Relaxed crystal structures

MoTeSe (Pnma), relaxed in r2SCAN+D4:
{"group": "Pnma", "cell": {"a": 14.055, "b": 3.421, "c": 5.911}, "sites": [["Mo", "4c", 0.2496, 0.25, 0.0613], ["Te", "4c", 0.3829, 0.25, 0.3937], ["Se", "4c", 0.1369, 0.25, 0.3949]]}
